Relaxed structures from a DFT study of these cases:
- tetrakis(dimethylamido)molybdenum adsorbed on amorphous MoO3 with 4.1 OH per nm² (a model of molybdenum's native oxide)
- the reaction O-H* + Mo(NMe2)4 → O-Mo(NMe2)3* + HNMe2 (Mo(NMe2)4 = tetrakis(dimethylamido)molybdenum) on amorphous MoO3 with 4.1 OH per nm² (a model of molybdenum's native oxide)
- the reaction Mo(NMe2)4 → Mo(NMe2)3* + NMe2* (with one of the surface's O pulled off it and onto the Mo; Mo(NMe2)4 = tetrakis(dimethylamido)molybdenum) on amorphous MoO3 with 4.1 OH per nm² (a model of molybdenum's native oxide)

They can include metastable forms and reference structures, such as a clean host or a free molecule. Learned potentials proposed many of the starting structures, and made any amorphous part.

A slab (C8H30Mo25N4O75), relaxed in r2SCAN+rVV10 with the first 43 atoms held:
142
Lattice="13 0 0 -6.5 11.2583 0 0 0 35" pbc="T T F"
O -2.15 4.494 6
O -0.95 9.185 7.228
O 8.567 1.091 7.396
Mo -2.117 4.834 7.626
O -1.539 6.527 7.747
O 6.435 5.624 7.984
O 9.152 5.327 8.115
O -0.499 4.086 8.322
O 10.257 3.019 8.43
O 5.812 8.746 8.506
O 2.169 2.164 8.592
O 3.189 4.625 8.637
Mo -1.074 8.255 8.609
O 0.763 7.199 8.722
Mo 8.962 1.84 8.828
O 2.924 8.847 8.979
O 7.749 3.328 9.081
Mo 7.602 5.463 9.164
O -2.623 8.65 9.317
O 4.824 2.537 9.488
Mo 2.947 3.269 9.6
O 0.022 9.267 9.84
O 9.829 0.616 9.915
O -0.38 1.605 9.936
O 7.693 7.056 9.885
Mo 1.635 8.255 9.87
Mo -0.29 3.282 9.985
O -5.095 9.765 10.029
O 7.378 1.193 10.089
Mo 6.277 8.704 10.109
O -2.503 11.09 10.23
Mo 6.331 2.698 10.397
O 1.331 3.843 10.587
O 6.424 4.612 10.554
O -1.199 6.78 10.633
O 5.244 7.024 10.683
O 5.21 9.742 10.908
Mo -3.538 9.984 10.949
O 9.081 5.018 10.977
O -1.529 3.874 11.064
O 2.178 7.141 11.236
O 3.85 4.557 11.278
O 2.118 9.838 11.312
O 3.052 2.068 11.46
Mo 9.049 0.258 11.63
O 9.105 2.439 11.671
Mo 4.914 5.754 11.888
O -2.735 8.573 11.968
O 5.961 2.429 12.053
Mo 9.703 4.03 12.249
Mo -1.514 7.239 12.255
O 7.112 8.279 12.386
O -4.091 10.895 12.351
O 10.355 0.203 12.67
O 7.576 0.557 12.837
O 0.157 7.747 12.759
O 0.82 1.961 12.979
O -2.157 5.767 12.959
Mo 2.76 1.69 13.131
O 3.898 6.668 13.069
O 6.051 5.092 13.178
Mo 1.944 7.084 13.195
O 11.091 3.077 13.525
O 8.565 4.344 13.573
O 4.482 0.757 13.653
O 1.47 5.6 13.838
O 3.221 3.108 13.919
Mo 6.287 1.132 13.98
Mo 7.087 8.367 14.123
Mo -0.525 2.206 14.22
O -1.839 8.141 14.409
O 2.201 8.212 14.47
O 6.613 2.776 14.645
O 5.632 9.18 14.73
Mo 6.977 4.672 14.806
O 7.274 6.706 14.815
O -4.51 9.187 14.806
O 11.956 0.695 14.941
O 2.053 0.782 14.953
H 2.8 9.524 14.977
H -2.307 10.868 14.953
O 6.561 0.148 15.323
O 3.268 10.346 15.332
O 0.097 3.189 15.468
H 3.514 5.821 15.465
H 8.7 6.827 15.776
O -2.513 10.483 15.838
H -0.74 4.632 15.873
Mo -2.416 8.466 15.998
O 8.396 4.517 16.134
O 5.842 4.81 16.199
O -1.397 5.305 16.165
H 2.372 3.595 16.251
O -3.477 6.899 16.315
Mo 4.811 10.39 16.284
Mo -4.471 11.034 16.422
C 3.403 6.132 16.508
H 2.421 6.598 16.634
H 4.166 6.872 16.743
O 6.829 10.545 16.666
Mo 10.048 4.614 16.948
H 5.753 0.963 17.015
O -1.117 8.239 17.025
O 10.482 2.946 17.058
H 6.451 6.985 17.075
H 4.326 2 17.157
C 2.379 4.056 17.244
H 10.807 1.455 17.269
H 1.442 4.613 17.346
O 4.674 9.051 17.296
N 3.498 4.97 17.374
O -3.796 9.337 17.41
O 10.921 0.468 17.46
O 2.31 0.865 17.679
C 5.206 1.626 17.69
H 7.945 1.95 17.695
H -4.487 8.763 17.757
H 2.42 3.272 17.998
N 6.052 2.717 18.111
Mo 5.201 4.425 18.074
C 6.834 6.947 18.09
H 7.93 6.917 18.061
H 4.851 1.039 18.545
C 7.383 2.349 18.548
O 9.833 5.16 18.548
H 6.492 7.84 18.625
N 6.38 5.752 18.777
H 7.92 3.213 18.938
H 7.336 1.564 19.313
H 2.9 5.54 19.616
N 4.303 3.982 19.795
C 6.892 5.704 20.142
H 7.986 5.74 20.105
H 5.43 2.3 20.372
C 3.252 4.82 20.351
H 6.589 4.789 20.645
C 4.603 2.91 20.723
H 2.41 4.207 20.693
H 6.528 6.566 20.713
H 3.724 2.27 20.871
H 3.629 5.373 21.221
H 4.871 3.318 21.707

A slab (C8H30Mo25N4O75), relaxed in r2SCAN+rVV10 with the first 43 atoms held:
142
Lattice="13 0 0 -6.5 11.2583 0 0 0 35" pbc="T T F"
O -2.15 4.494 6
O -0.95 9.185 7.228
O 8.567 1.091 7.396
Mo -2.117 4.834 7.626
O -1.539 6.527 7.747
O 6.435 5.624 7.984
O 9.152 5.327 8.115
O -0.499 4.086 8.322
O 10.257 3.019 8.43
O 5.812 8.746 8.506
O 2.169 2.164 8.592
O 3.189 4.625 8.637
Mo -1.074 8.255 8.609
O 0.763 7.199 8.722
Mo 8.962 1.84 8.828
O 2.924 8.847 8.979
O 7.749 3.328 9.081
Mo 7.602 5.463 9.164
O -2.623 8.65 9.317
O 4.824 2.537 9.488
Mo 2.947 3.269 9.6
O 0.022 9.267 9.84
O 9.829 0.616 9.915
O -0.38 1.605 9.936
O 7.693 7.056 9.885
Mo 1.635 8.255 9.87
Mo -0.29 3.282 9.985
O -5.095 9.765 10.029
O 7.378 1.193 10.089
Mo 6.277 8.704 10.109
O -2.503 11.09 10.23
Mo 6.331 2.698 10.397
O 1.331 3.843 10.587
O 6.424 4.612 10.554
O -1.199 6.78 10.633
O 5.244 7.024 10.683
O 5.21 9.742 10.908
Mo -3.538 9.984 10.949
O 9.081 5.018 10.977
O -1.529 3.874 11.064
O 2.178 7.141 11.236
O 3.85 4.557 11.278
O 2.118 9.838 11.312
O 3.053 2.069 11.46
Mo 9.05 0.258 11.63
O 9.106 2.438 11.672
Mo 4.914 5.754 11.888
O -2.735 8.573 11.968
O 5.962 2.43 12.053
Mo 9.703 4.031 12.249
Mo -1.514 7.239 12.255
O 7.113 8.28 12.387
O -4.091 10.894 12.351
O 10.356 0.202 12.671
O 7.576 0.558 12.836
O 0.157 7.747 12.759
O 0.822 1.965 12.981
O -2.157 5.767 12.959
Mo 2.762 1.693 13.132
O 3.898 6.668 13.068
O 6.051 5.092 13.179
Mo 1.944 7.085 13.195
O 11.092 3.078 13.526
O 8.565 4.344 13.573
O 4.484 0.759 13.654
O 1.472 5.601 13.84
O 3.223 3.111 13.919
Mo 6.288 1.133 13.981
Mo 7.089 8.369 14.123
Mo -0.524 2.208 14.221
O -1.839 8.141 14.409
O 2.202 8.214 14.468
O 6.614 2.776 14.645
O 5.633 9.182 14.731
Mo 6.978 4.673 14.806
O 7.275 6.708 14.816
O -4.508 9.189 14.807
O 11.957 0.696 14.94
O 2.056 0.784 14.952
H 2.803 9.526 14.977
H -2.305 10.87 14.953
O 6.564 0.147 15.322
O 3.27 10.347 15.333
O 0.096 3.191 15.471
H 3.52 5.824 15.461
H 8.701 6.829 15.777
O -2.511 10.484 15.838
H -0.74 4.633 15.88
Mo -2.415 8.467 15.998
O 8.397 4.518 16.134
H 2.367 3.607 16.247
O 5.844 4.811 16.2
O -1.397 5.306 16.172
O -3.477 6.901 16.317
Mo 4.813 10.392 16.285
Mo -4.468 11.036 16.422
C 3.407 6.136 16.504
H 2.424 6.602 16.627
H 4.169 6.877 16.739
O 6.832 10.548 16.667
H 5.772 0.969 17.018
Mo 10.046 4.617 16.952
O -1.116 8.24 17.026
H 4.34 1.999 17.15
O 10.481 2.948 17.065
H 6.456 6.985 17.074
C 2.379 4.064 17.243
H 10.807 1.458 17.272
O 4.678 9.054 17.297
H 1.443 4.621 17.352
N 3.5 4.976 17.372
O -3.795 9.34 17.411
O 10.923 0.47 17.46
O 2.314 0.868 17.678
C 5.217 1.629 17.689
H 7.953 1.957 17.72
H -4.486 8.767 17.757
H 2.423 3.276 17.993
N 6.056 2.722 18.117
Mo 5.202 4.43 18.075
H 7.931 6.919 18.066
C 6.835 6.951 18.09
H 4.859 1.039 18.54
C 7.383 2.358 18.566
O 9.827 5.164 18.551
H 6.492 7.847 18.62
N 6.376 5.76 18.781
H 7.916 3.225 18.958
H 7.332 1.577 19.334
H 2.911 5.558 19.619
N 4.299 3.986 19.794
C 6.882 5.719 20.148
H 7.976 5.745 20.116
C 3.251 4.828 20.349
H 5.413 2.295 20.367
C 4.589 2.908 20.718
H 2.401 4.219 20.677
H 6.567 4.812 20.658
H 6.524 6.59 20.709
H 3.706 2.273 20.86
H 3.625 5.368 21.228
H 4.856 3.31 21.705

A slab (C8H30Mo25N4O75), relaxed in r2SCAN+rVV10 with the first 43 atoms held:
142
Lattice="13 0 0 -6.5 11.2583 0 0 0 35" pbc="T T F"
O -2.15 4.494 6
O -0.95 9.185 7.228
O 8.567 1.091 7.396
Mo -2.117 4.834 7.626
O -1.539 6.527 7.747
O 6.435 5.624 7.984
O 9.152 5.327 8.115
O -0.499 4.086 8.322
O 10.257 3.019 8.43
O 5.812 8.746 8.506
O 2.169 2.164 8.592
O 3.189 4.625 8.637
Mo -1.074 8.255 8.609
O 0.763 7.199 8.722
Mo 8.962 1.84 8.828
O 2.924 8.847 8.979
O 7.749 3.328 9.081
Mo 7.602 5.463 9.164
O -2.623 8.65 9.317
O 4.824 2.537 9.488
Mo 2.947 3.269 9.6
O 0.022 9.267 9.84
O 9.829 0.616 9.915
O -0.38 1.605 9.936
O 7.693 7.056 9.885
Mo 1.635 8.255 9.87
Mo -0.29 3.282 9.985
O -5.095 9.765 10.029
O 7.378 1.193 10.089
Mo 6.277 8.704 10.109
O -2.503 11.09 10.23
Mo 6.331 2.698 10.397
O 1.331 3.843 10.587
O 6.424 4.612 10.554
O -1.199 6.78 10.633
O 5.244 7.024 10.683
O 5.21 9.742 10.908
Mo -3.538 9.984 10.949
O 9.081 5.018 10.977
O -1.529 3.874 11.064
O 2.178 7.141 11.236
O 3.85 4.557 11.278
O 2.118 9.838 11.312
O 3.06 2.048 11.446
Mo 9.034 0.248 11.63
O 9.092 2.456 11.699
Mo 4.907 5.765 11.887
O -2.7 8.595 11.986
O 5.969 2.42 12.05
Mo 9.681 4.041 12.273
Mo -1.502 7.232 12.255
O 7.153 8.33 12.396
O -4.08 10.902 12.353
O 10.343 0.189 12.664
O 0.152 7.744 12.77
O 7.583 0.526 12.87
O -2.126 5.742 12.945
O 0.885 2.033 13.018
Mo 2.808 1.691 13.127
O 6.136 5.176 13.071
O 3.911 6.683 13.095
Mo 2.003 7.171 13.216
O 11.11 3.06 13.493
O 4.542 0.735 13.634
O 8.621 4.39 13.622
O 3.336 3.111 13.865
Mo 6.304 1.166 14.003
O 1.521 5.793 14.067
Mo 7.082 8.416 14.133
Mo -0.49 2.266 14.228
O 2.262 8.463 14.306
O -1.896 8.007 14.473
O 6.567 2.817 14.62
O 5.659 9.251 14.685
O 12.05 0.732 14.927
O 2.161 0.799 14.949
Mo 6.774 4.78 14.868
O 7.213 6.742 14.879
O -4.492 9.184 14.857
H 2.93 9.799 14.955
H -2.212 10.751 14.968
O 6.554 0.197 15.36
O 0.06 3.286 15.489
O 3.274 10.564 15.481
H -0.919 4.617 15.839
O 5.379 4.921 15.778
O -2.445 10.385 15.85
H 8.522 6.839 15.885
H 3.08 3.933 16.014
Mo -2.483 8.384 16.039
O -1.598 5.288 16.101
O 8.095 4.569 16.267
O -3.634 6.844 16.409
Mo 4.866 10.587 16.404
Mo -4.368 11.067 16.43
H 2.946 7.103 16.612
O 10.255 2.907 16.74
H 1.829 4.957 16.73
H 1.185 7.328 16.689
O -6.08 10.688 16.699
C 2.53 4.151 16.933
Mo 9.825 4.667 16.885
H 2.289 8.696 17
H 10.586 2.042 17.139
C 2.138 7.624 17.137
O -1.209 8.1 17.094
H 1.977 3.257 17.23
O 4.807 9.146 17.314
O -3.819 9.317 17.439
O 11.034 0.597 17.525
H 5.046 3.24 17.519
O 2.53 0.889 17.666
H 6.522 7.348 17.725
H -4.566 8.779 17.72
H 6.321 5.603 17.949
N 3.464 4.525 17.984
C 4.399 3.474 18.371
O 9.787 4.996 18.534
C 6.408 6.552 18.475
N 2.14 7.288 18.563
H 3.861 2.572 18.667
H 0.292 8.15 19.005
Mo 3.467 6.052 19.082
H 7.3 6.521 19.111
H 5.039 3.811 19.195
N 5.226 6.811 19.278
H 1.688 9.193 19.326
C 1.318 8.163 19.381
H 5.548 8.884 19.46
C 5.334 8.016 20.088
H 1.034 5.114 20.189
H 1.331 7.829 20.419
H 4.402 8.201 20.63
H 6.136 7.89 20.826
N 2.995 5.5 20.865
C 1.686 4.876 21.032
H 1.771 3.785 21.106
H 4.862 5.689 21.797
H 1.207 5.248 21.945
C 3.902 5.202 21.959
H 4.068 4.122 22.057
H 3.48 5.561 22.904

A slab (C8H30Mo25N4O75), relaxed in r2SCAN+rVV10 with the first 43 atoms held:
142
Lattice="13 0 0 -6.5 11.2583 0 0 0 35" pbc="T T F"
O -2.15 4.494 6
O -0.95 9.185 7.228
O 8.567 1.091 7.396
Mo -2.117 4.834 7.626
O -1.539 6.527 7.747
O 6.435 5.624 7.984
O 9.152 5.327 8.115
O -0.499 4.086 8.322
O 10.257 3.019 8.43
O 5.812 8.746 8.506
O 2.169 2.164 8.592
O 3.189 4.625 8.637
Mo -1.074 8.255 8.609
O 0.763 7.199 8.722
Mo 8.962 1.84 8.828
O 2.924 8.847 8.979
O 7.749 3.328 9.081
Mo 7.602 5.463 9.164
O -2.623 8.65 9.317
O 4.824 2.537 9.488
Mo 2.947 3.269 9.6
O 0.022 9.267 9.84
O 9.829 0.616 9.915
O -0.38 1.605 9.936
O 7.693 7.056 9.885
Mo 1.635 8.255 9.87
Mo -0.29 3.282 9.985
O -5.095 9.765 10.029
O 7.378 1.193 10.089
Mo 6.277 8.704 10.109
O -2.503 11.09 10.23
Mo 6.331 2.698 10.397
O 1.331 3.843 10.587
O 6.424 4.612 10.554
O -1.199 6.78 10.633
O 5.244 7.024 10.683
O 5.21 9.742 10.908
Mo -3.538 9.984 10.949
O 9.081 5.018 10.977
O -1.529 3.874 11.064
O 2.178 7.141 11.236
O 3.85 4.557 11.278
O 2.118 9.838 11.312
O 3.03 2.052 11.42
Mo 9.034 0.249 11.631
O 9.096 2.447 11.69
Mo 4.901 5.77 11.89
O -2.695 8.594 12.001
O 6.001 2.439 12.058
Mo 9.681 4.036 12.269
Mo -1.506 7.224 12.258
O -4.099 10.902 12.339
O 7.184 8.321 12.389
O 10.342 0.183 12.665
O 0.15 7.747 12.766
O 7.592 0.524 12.911
O -2.129 5.723 12.933
O 0.86 1.989 13.031
Mo 2.79 1.699 13.105
O 6.135 5.179 13.067
O 3.903 6.681 13.096
Mo 1.991 7.169 13.218
O 4.555 0.803 13.472
O 11.097 3.044 13.503
O 8.613 4.368 13.616
O 3.288 3.131 13.841
Mo 6.255 1.172 13.962
O 1.512 5.787 14.065
Mo 7.158 8.398 14.128
Mo -0.51 2.232 14.237
O 2.262 8.451 14.317
O -1.86 7.895 14.519
O 6.53 2.804 14.622
O 5.738 9.222 14.703
O -4.411 9.178 14.825
O 12.046 0.692 14.929
O 2.292 0.762 14.939
Mo 6.777 4.768 14.862
O 7.284 6.717 14.868
H 3.004 9.732 15.017
O 6.34 0.169 15.36
O 0.066 3.233 15.504
O 3.347 10.468 15.581
H -1.461 10.711 15.747
O 5.384 4.959 15.767
H -0.902 4.523 15.886
H 8.559 6.763 15.894
H 3.137 3.854 15.997
O -2.315 10.24 16.003
O -1.589 5.188 16.145
Mo -2.416 8.269 16.099
O 8.085 4.504 16.263
O -3.609 6.742 16.437
Mo 4.973 10.536 16.445
Mo -4.244 10.999 16.395
H 3.071 7.012 16.642
O 10.221 2.806 16.699
H 1.888 4.863 16.736
H 1.316 7.281 16.686
O -5.974 10.701 16.659
C 2.593 4.056 16.923
Mo 9.815 4.575 16.89
H 10.611 1.99 17.133
O -1.135 7.932 17.131
H 2.449 8.614 17.054
H 2.044 3.156 17.21
C 2.266 7.543 17.162
O 4.984 9.095 17.363
O -3.852 9.179 17.407
H 5.14 3.179 17.473
O 11.144 0.541 17.569
O 2.687 0.791 17.647
H -4.641 8.656 17.584
H 6.586 7.213 17.753
N 3.531 4.417 17.974
H 6.415 5.469 18.002
C 4.488 3.376 18.331
O 9.772 4.858 18.547
C 6.484 6.427 18.514
H 3.969 2.455 18.603
N 2.225 7.172 18.579
H 0.365 8.024 18.99
Mo 3.54 5.923 19.096
H 5.122 3.704 19.164
H 7.374 6.422 19.153
N 5.295 6.681 19.307
C 1.38 8.026 19.396
H 1.753 9.056 19.379
H 5.611 8.754 19.502
H 1.122 4.902 20.128
C 5.388 7.883 20.123
H 1.364 7.664 20.424
H 4.448 8.064 20.652
N 3.049 5.344 20.866
H 6.179 7.754 20.873
C 1.757 4.676 20.987
H 1.874 3.588 21.053
H 1.238 5.024 21.888
H 4.882 5.585 21.851
C 3.934 5.066 21.981
H 4.132 3.99 22.075
H 3.474 5.401 22.918

A slab (C8H30Mo25N4O75), relaxed in r2SCAN+rVV10 with the first 43 atoms held:
142
Lattice="13 0 0 -6.5 11.2583 0 0 0 35" pbc="T T F"
O -2.15 4.494 6
O -0.95 9.185 7.228
O 8.567 1.091 7.396
Mo -2.117 4.834 7.626
O -1.539 6.527 7.747
O 6.435 5.624 7.984
O 9.152 5.327 8.115
O -0.499 4.086 8.322
O 10.257 3.019 8.43
O 5.812 8.746 8.506
O 2.169 2.164 8.592
O 3.189 4.625 8.637
Mo -1.074 8.255 8.609
O 0.763 7.199 8.722
Mo 8.962 1.84 8.828
O 2.924 8.847 8.979
O 7.749 3.328 9.081
Mo 7.602 5.463 9.164
O -2.623 8.65 9.317
O 4.824 2.537 9.488
Mo 2.947 3.269 9.6
O 0.022 9.267 9.84
O 9.829 0.616 9.915
O -0.38 1.605 9.936
O 7.693 7.056 9.885
Mo 1.635 8.255 9.87
Mo -0.29 3.282 9.985
O -5.095 9.765 10.029
O 7.378 1.193 10.089
Mo 6.277 8.704 10.109
O -2.503 11.09 10.23
Mo 6.331 2.698 10.397
O 1.331 3.843 10.587
O 6.424 4.612 10.554
O -1.199 6.78 10.633
O 5.244 7.024 10.683
O 5.21 9.742 10.908
Mo -3.538 9.984 10.949
O 9.081 5.018 10.977
O -1.529 3.874 11.064
O 2.178 7.141 11.236
O 3.85 4.557 11.278
O 2.118 9.838 11.312
O 3.047 2.051 11.439
Mo 9.055 0.259 11.636
O 9.108 2.429 11.664
Mo 4.909 5.759 11.893
O -2.757 8.557 11.966
O 5.957 2.44 12.054
Mo 9.701 4.025 12.247
Mo -1.523 7.237 12.254
O 7.065 8.297 12.439
O -4.087 10.889 12.354
O 10.347 0.19 12.695
O 0.149 7.775 12.744
O 7.574 0.57 12.825
O 0.829 1.94 12.987
O -2.152 5.761 12.958
Mo 2.769 1.69 13.116
O 3.897 6.683 13.054
O 6.046 5.104 13.197
Mo 1.937 7.156 13.185
O 11.088 3.054 13.518
O 4.494 0.75 13.634
O 8.557 4.329 13.57
O 3.246 3.121 13.868
O 1.486 5.706 13.919
Mo 6.288 1.136 13.977
Mo -0.527 2.189 14.219
Mo 7.097 8.378 14.176
O -1.832 8.117 14.401
O 2.241 8.354 14.377
O 6.608 2.787 14.645
Mo 6.984 4.666 14.816
O 7.287 6.712 14.845
O -4.479 9.186 14.818
O 5.668 9.199 14.853
H -2.258 10.845 14.925
O 11.981 0.686 14.974
O 2.123 0.799 14.956
H 2.872 9.56 15.062
O 6.589 0.16 15.314
O 0.099 3.193 15.446
H 3.675 6.181 15.408
O 3.33 10.316 15.547
H 2.367 4.014 15.815
H -0.72 4.661 15.773
H 8.712 6.844 15.775
O -2.446 10.468 15.816
Mo -2.386 8.453 15.997
O 8.374 4.526 16.137
O -1.385 5.33 16.058
O 5.822 4.863 16.216
O -3.47 6.9 16.325
Mo 4.918 10.418 16.407
Mo -4.356 11.086 16.446
C 3.416 6.388 16.452
H 2.416 6.831 16.485
O -6.06 10.64 16.726
H 4.134 7.104 16.849
O 10.515 2.955 16.917
C 2.342 4.258 16.879
Mo 10.089 4.624 16.876
O -1.079 8.206 17.009
H 6.378 1.352 17.1
H 4.759 2.067 17.079
H 1.381 4.746 17.08
N 3.423 5.154 17.215
H 10.894 1.499 17.276
H 7.358 6.291 17.353
O -3.731 9.355 17.415
O 11.048 0.538 17.542
H 2.399 3.333 17.454
O 4.873 9.127 17.492
O 2.511 0.935 17.666
C 5.621 1.842 17.718
H -4.437 8.795 17.756
Mo 5.083 4.63 18.044
H 6.725 7.84 17.966
C 7.039 6.823 18.239
N 6.155 3.049 18.304
H 8.143 2.434 18.408
H 5.287 1.13 18.483
O 9.965 5.123 18.492
N 5.931 6.126 18.879
H 7.889 6.862 18.931
C 7.377 2.871 19.06
H 2.481 5.544 19.327
H 7.744 3.824 19.436
N 3.965 4.07 19.605
H 7.229 2.179 19.9
H 1.874 3.96 19.871
H 5.187 7.817 19.868
C 2.692 4.685 19.957
C 5.521 6.8 20.103
H 3.42 2.156 20.289
H 5.161 2.502 20.349
C 4.175 2.929 20.481
H 4.719 6.26 20.594
H 6.376 6.87 20.786
H 2.72 5.013 21.003
H 4.065 3.236 21.529

A slab (C8H30Mo25N4O75), relaxed in r2SCAN+rVV10 with the first 43 atoms held:
142
Lattice="13 0 0 -6.5 11.2583 0 0 0 35" pbc="T T F"
O -2.15 4.494 6
O -0.95 9.185 7.228
O 8.567 1.091 7.396
Mo -2.117 4.834 7.626
O -1.539 6.527 7.747
O 6.435 5.624 7.984
O 9.152 5.327 8.115
O -0.499 4.086 8.322
O 10.257 3.019 8.43
O 5.812 8.746 8.506
O 2.169 2.164 8.592
O 3.189 4.625 8.637
Mo -1.074 8.255 8.609
O 0.763 7.199 8.722
Mo 8.962 1.84 8.828
O 2.924 8.847 8.979
O 7.749 3.328 9.081
Mo 7.602 5.463 9.164
O -2.623 8.65 9.317
O 4.824 2.537 9.488
Mo 2.947 3.269 9.6
O 0.022 9.267 9.84
O 9.829 0.616 9.915
O -0.38 1.605 9.936
O 7.693 7.056 9.885
Mo 1.635 8.255 9.87
Mo -0.29 3.282 9.985
O -5.095 9.765 10.029
O 7.378 1.193 10.089
Mo 6.277 8.704 10.109
O -2.503 11.09 10.23
Mo 6.331 2.698 10.397
O 1.331 3.843 10.587
O 6.424 4.612 10.554
O -1.199 6.78 10.633
O 5.244 7.024 10.683
O 5.21 9.742 10.908
Mo -3.538 9.984 10.949
O 9.081 5.018 10.977
O -1.529 3.874 11.064
O 2.178 7.141 11.236
O 3.85 4.557 11.278
O 2.118 9.838 11.312
O 3.051 2.053 11.449
Mo 9.033 0.248 11.626
O 9.089 2.454 11.692
Mo 4.904 5.764 11.893
O 5.965 2.419 12.05
O -2.71 8.588 11.978
Mo 9.683 4.039 12.266
Mo -1.502 7.235 12.253
O 7.186 8.304 12.393
O -4.084 10.891 12.354
O 10.342 0.198 12.664
O 0.155 7.752 12.764
O 7.576 0.524 12.857
O -2.124 5.744 12.935
O 0.84 1.965 12.991
Mo 2.787 1.695 13.129
O 6.102 5.17 13.11
O 3.889 6.68 13.093
Mo 1.964 7.075 13.215
O 11.104 3.051 13.492
O 8.625 4.388 13.613
O 4.518 0.763 13.652
O 1.444 5.603 13.845
O 3.253 3.127 13.873
Mo 6.301 1.162 13.995
Mo 7.124 8.392 14.124
Mo -0.507 2.231 14.216
O -1.89 8.054 14.45
O 2.168 8.214 14.491
O 6.603 2.798 14.621
O 5.702 9.287 14.688
O -4.451 9.152 14.83
O 2.112 0.793 14.938
Mo 6.79 4.756 14.892
O 7.213 6.746 14.875
O 11.969 0.738 14.978
H 2.806 9.456 15.027
H -2.238 10.838 14.973
O 6.548 0.171 15.338
O 0.083 3.28 15.435
O 3.317 10.262 15.387
H -0.954 4.676 15.519
O -1.668 5.31 15.768
O -2.469 10.452 15.85
O 5.472 4.866 15.894
H 8.557 6.888 15.955
Mo -2.467 8.446 16.017
O 8.213 4.595 16.248
Mo 4.884 10.373 16.273
Mo -4.386 11.109 16.447
O -3.593 6.927 16.454
O -6.094 10.66 16.69
O 10.435 2.977 16.778
Mo 9.939 4.622 16.788
H 10.809 1.379 17.105
O -1.184 8.159 17.063
H 0.501 4.88 17.265
O 4.868 9.048 17.301
O 10.955 0.469 17.468
O -3.806 9.378 17.451
O 2.451 0.972 17.657
H -4.551 8.828 17.717
H 0.034 2.56 17.774
C 0.374 5.193 18.304
H -0.157 6.146 18.317
O -2.915 5.052 18.514
H 1.371 5.335 18.737
C 0.087 2.812 18.837
H 9.924 2.047 19.024
H -2.322 7.176 18.96
N -0.35 4.179 19.053
H 1.124 2.683 19.166
H 8.291 2.704 19.171
H -0.544 2.107 19.386
C 9.157 2.337 19.741
C -2.279 7.454 20.005
H -1.483 8.194 20.135
Mo -1.84 4.493 20.206
H 8.853 1.439 20.292
H -3.23 7.922 20.287
N 9.639 3.355 20.645
N -2.023 6.293 20.854
H 7.801 4.05 21.382
H 0.612 5.276 21.525
C 8.754 3.645 21.748
N -0.892 3.832 21.814
H 1.204 3.661 21.952
C 0.409 4.395 22.132
H 8.531 2.737 22.325
C -2.034 6.675 22.259
H 10.896 2.218 22.367
H 9.2 4.377 22.423
H -1.312 7.482 22.432
H -3.024 7.054 22.539
H -0.378 2.007 22.716
C -1.204 2.73 22.698
H -1.787 5.83 22.896
H 0.464 4.685 23.191
H -1.35 3.075 23.732
